Relaxed structures: Fm-3m SrF2(111) on Fm-3m PbS(100)

6 cells of SrF2(111) on 5 of PbS(100), with [10-1] along [011]; the film is strained by +2.9% and −0.9% in the plane and −0.8% along its normal. The learned potential PET-MAD placed the film on the substrate, for up to three pairs of terminations. DFT then relaxed up to 6 Å on each side of the interface, with the rest of the substrate held and the rest of the film rigid, and the same atoms of each slab alone.

The interface (72 F, 40 Pb, 40 S and 36 Sr atoms), relaxed in r2SCAN+rVV10:
188
Lattice="4.2033 0 0 0 21.0166 0 0 0 56" pbc="T T F"
Pb 2.106 2.104 7.219
Pb 2.106 6.307 7.219
Pb 2.106 10.511 7.219
Pb 2.106 14.714 7.219
Pb 2.106 18.917 7.219
S 0.006 0.008 7.266
S 0.006 4.211 7.266
S 0.006 8.414 7.266
S 0.006 12.618 7.266
S 0.006 16.821 7.266
S 2.107 2.099 9.996
Pb 0.003 4.201 10.04
S 2.107 6.302 9.996
Pb 0.003 8.404 10.04
S 2.107 10.505 9.996
Pb 0.003 12.607 10.04
S 2.107 14.709 9.996
Pb 0.003 16.811 10.04
S 2.107 18.912 9.996
Pb 0.003 21.014 10.04
S 0 0 13.149
Pb 2.102 2.102 13.149
S 0 4.203 13.149
Pb 2.102 6.305 13.149
S 0 8.407 13.149
Pb 2.102 10.508 13.149
S 0 12.61 13.149
Pb 2.102 14.712 13.149
S 0 16.813 13.149
Pb 2.102 18.915 13.149
Pb 0 0 16.122
S 2.102 2.102 16.122
Pb 0 4.203 16.122
S 2.102 6.305 16.122
Pb 0 8.407 16.122
S 2.102 10.508 16.122
Pb 0 12.61 16.122
S 2.102 14.712 16.122
Pb 0 16.813 16.122
S 2.102 18.915 16.122
S 0 0 19.094
Pb 2.102 2.102 19.094
S 0 4.203 19.094
Pb 2.102 6.305 19.094
S 0 8.407 19.094
Pb 2.102 10.508 19.094
S 0 12.61 19.094
Pb 2.102 14.712 19.094
S 0 16.813 19.094
Pb 2.102 18.915 19.094
Pb 0 0 22.066
S 2.102 2.102 22.066
Pb 0 4.203 22.066
S 2.102 6.305 22.066
Pb 0 8.407 22.066
S 2.102 10.508 22.066
Pb 0 12.61 22.066
S 2.102 14.712 22.066
Pb 0 16.813 22.066
S 2.102 18.915 22.066
Pb 2.103 2.091 25.146
Pb 2.098 6.316 25.143
Pb 2.107 10.522 25.112
S 4.193 12.623 25.132
Pb 2.093 14.711 25.098
S 0.004 16.799 25.117
Pb 2.093 18.897 25.117
S 0.004 4.203 25.21
S 0.004 8.429 25.176
S 4.19 20.995 25.18
S 2.133 2.089 27.925
S 2.064 6.335 27.919
Pb 0.128 16.77 27.947
Pb 0.081 4.199 27.969
Pb 0.043 8.466 27.971
S 2.137 10.54 27.953
Pb 4.084 12.636 27.96
S 2.084 14.707 27.974
S 2.085 18.872 27.958
Pb 4.041 20.954 27.967
F 3.209 13.018 30.591
F 0.923 16.642 30.588
F 0.897 9.444 30.663
F 3.185 20.198 30.689
F 0.928 2.605 30.798
F 3.195 6.002 30.816
Sr 3.043 10.665 31.39
Sr 1.069 14.249 31.364
Sr 3.054 17.818 31.407
Sr 1.052 0.282 31.509
Sr 3.064 3.702 31.543
Sr 1.059 7.145 31.489
F 1.012 11.878 32.203
F 3.113 15.416 32.194
F 3.113 1.372 32.343
F 3.092 8.365 32.287
F 0.997 18.917 32.257
F 1.012 4.848 32.351
F 1.007 7.253 33.944
F 3.102 10.763 33.881
F 1.014 14.265 33.854
F 3.097 17.765 33.882
F 1.012 0.241 33.953
F 3.104 3.743 33.982
Sr 3.109 8.407 34.741
Sr 1.001 11.904 34.709
Sr 3.112 15.409 34.712
Sr 0.999 18.913 34.743
Sr 3.111 1.404 34.778
Sr 1.001 4.907 34.775
F 1.005 2.554 35.558
F 3.107 6.057 35.558
F 1.005 9.56 35.558
F 3.107 13.063 35.558
F 1.005 16.565 35.558
F 3.107 20.068 35.558
F 3.107 1.418 37.23
F 1.005 4.921 37.23
F 3.107 8.424 37.23
F 1.005 11.926 37.23
F 3.107 15.429 37.23
F 1.005 18.932 37.23
Sr 1.005 2.57 38.049
Sr 3.107 6.073 38.049
Sr 1.005 9.576 38.049
Sr 3.107 13.079 38.049
Sr 1.005 16.581 38.049
Sr 3.107 20.084 38.049
F 1.005 0.219 38.867
F 3.107 3.722 38.867
F 1.005 7.225 38.867
F 3.107 10.727 38.867
F 1.005 14.23 38.867
F 3.107 17.733 38.867
F 1.005 2.586 40.539
F 3.107 6.088 40.539
F 1.005 9.591 40.539
F 3.107 13.094 40.539
F 1.005 16.597 40.539
F 3.107 20.099 40.539
Sr 1.005 0.235 41.358
Sr 3.107 3.738 41.358
Sr 1.005 7.241 41.358
Sr 3.107 10.743 41.358
Sr 1.005 14.246 41.358
Sr 3.107 17.749 41.358
F 3.107 1.387 42.175
F 1.005 4.89 42.175
F 3.107 8.392 42.175
F 1.005 11.895 42.175
F 3.107 15.398 42.175
F 1.005 18.901 42.175
F 1.005 0.25 43.848
F 3.107 3.753 43.848
F 1.005 7.256 43.848
F 3.107 10.759 43.848
F 1.005 14.261 43.848
F 3.107 17.764 43.848
Sr 3.103 1.403 44.669
Sr 1.001 4.906 44.669
Sr 3.103 8.409 44.669
Sr 1.001 11.911 44.669
Sr 3.103 15.414 44.669
Sr 1.001 18.917 44.669
F 1.006 2.556 45.493
F 3.107 6.059 45.493
F 1.006 9.561 45.493
F 3.107 13.064 45.493
F 1.006 16.567 45.493
F 3.107 20.07 45.493
F 3.11 1.432 47.135
F 1.008 4.935 47.135
F 3.11 8.438 47.135
F 1.008 11.94 47.135
F 3.11 15.443 47.135
F 1.008 18.946 47.135
Sr 1.007 2.584 47.957
Sr 3.108 6.087 47.957
Sr 1.007 9.59 47.957
Sr 3.108 13.092 47.957
Sr 1.007 16.595 47.957
Sr 3.108 20.098 47.957
F 1.009 0.245 48.752
F 3.111 3.748 48.752
F 1.009 7.251 48.752
F 3.111 10.753 48.752
F 1.009 14.256 48.752
F 3.111 17.759 48.752

The strained slab of Fm-3m SrF2(111) alone (72 F and 36 Sr atoms), relaxed in r2SCAN+rVV10:
108
Lattice="4.2033 0 0 0 21.0166 0 0 0 32" pbc="T T F"
F 1.006 2.554 6.949
F 3.108 6.056 6.949
F 1.006 9.559 6.949
F 3.108 13.062 6.949
F 1.006 16.565 6.949
F 3.108 20.067 6.949
Sr 1.004 0.214 7.745
Sr 3.106 3.717 7.745
Sr 1.004 7.22 7.745
Sr 3.106 10.722 7.745
Sr 1.004 14.225 7.745
Sr 3.106 17.728 7.745
F 3.107 1.368 8.569
F 1.006 4.871 8.569
F 3.107 8.373 8.569
F 1.006 11.876 8.569
F 3.107 15.379 8.569
F 1.006 18.882 8.569
F 1.005 0.246 10.208
F 3.107 3.749 10.208
F 1.005 7.252 10.208
F 3.107 10.755 10.208
F 1.005 14.258 10.208
F 3.107 17.76 10.208
Sr 3.105 1.398 11.037
Sr 1.003 4.901 11.037
Sr 3.105 8.403 11.037
Sr 1.003 11.906 11.037
Sr 3.105 15.409 11.037
Sr 1.003 18.912 11.037
F 1.004 2.551 11.857
F 3.105 6.054 11.857
F 1.004 9.556 11.857
F 3.105 13.059 11.857
F 1.004 16.562 11.857
F 3.105 20.065 11.857
F 3.106 1.415 13.53
F 1.004 4.917 13.53
F 3.106 8.42 13.53
F 1.004 11.923 13.53
F 3.106 15.426 13.53
F 1.004 18.928 13.53
Sr 1.004 2.567 14.348
Sr 3.106 6.07 14.348
Sr 1.004 9.572 14.348
Sr 3.106 13.075 14.348
Sr 1.004 16.578 14.348
Sr 3.106 20.081 14.348
F 1.004 0.216 15.166
F 3.105 3.719 15.166
F 1.004 7.221 15.166
F 3.105 10.724 15.166
F 1.004 14.227 15.166
F 3.105 17.73 15.166
F 1.004 2.582 16.838
F 3.106 6.085 16.838
F 1.004 9.588 16.838
F 3.106 13.091 16.838
F 1.004 16.593 16.838
F 3.106 20.096 16.838
Sr 1.004 0.232 17.657
Sr 3.106 3.735 17.657
Sr 1.004 7.237 17.657
Sr 3.106 10.74 17.657
Sr 1.004 14.243 17.657
Sr 3.106 17.746 17.657
F 3.105 1.383 18.475
F 1.004 4.886 18.475
F 3.105 8.389 18.475
F 1.004 11.892 18.475
F 3.105 15.394 18.475
F 1.004 18.897 18.475
F 1.004 0.247 20.147
F 3.106 3.75 20.147
F 1.004 7.253 20.147
F 3.106 10.755 20.147
F 1.004 14.258 20.147
F 3.106 17.761 20.147
Sr 3.102 1.4 20.968
Sr 1 4.902 20.968
Sr 3.102 8.405 20.968
Sr 1 11.908 20.968
Sr 3.102 15.411 20.968
Sr 1 18.913 20.968
F 1.004 2.552 21.792
F 3.106 6.055 21.792
F 1.004 9.558 21.792
F 3.106 13.061 21.792
F 1.004 16.563 21.792
F 3.106 20.066 21.792
F 3.109 1.429 23.434
F 1.007 4.931 23.434
F 3.109 8.434 23.434
F 1.007 11.937 23.434
F 3.109 15.44 23.434
F 1.007 18.942 23.434
Sr 1.006 2.581 24.257
Sr 3.107 6.083 24.257
Sr 1.006 9.586 24.257
Sr 3.107 13.089 24.257
Sr 1.006 16.592 24.257
Sr 3.107 20.095 24.257
F 1.008 0.242 25.051
F 3.11 3.744 25.051
F 1.008 7.247 25.051
F 3.11 10.75 25.051
F 1.008 14.253 25.051
F 3.11 17.756 25.051
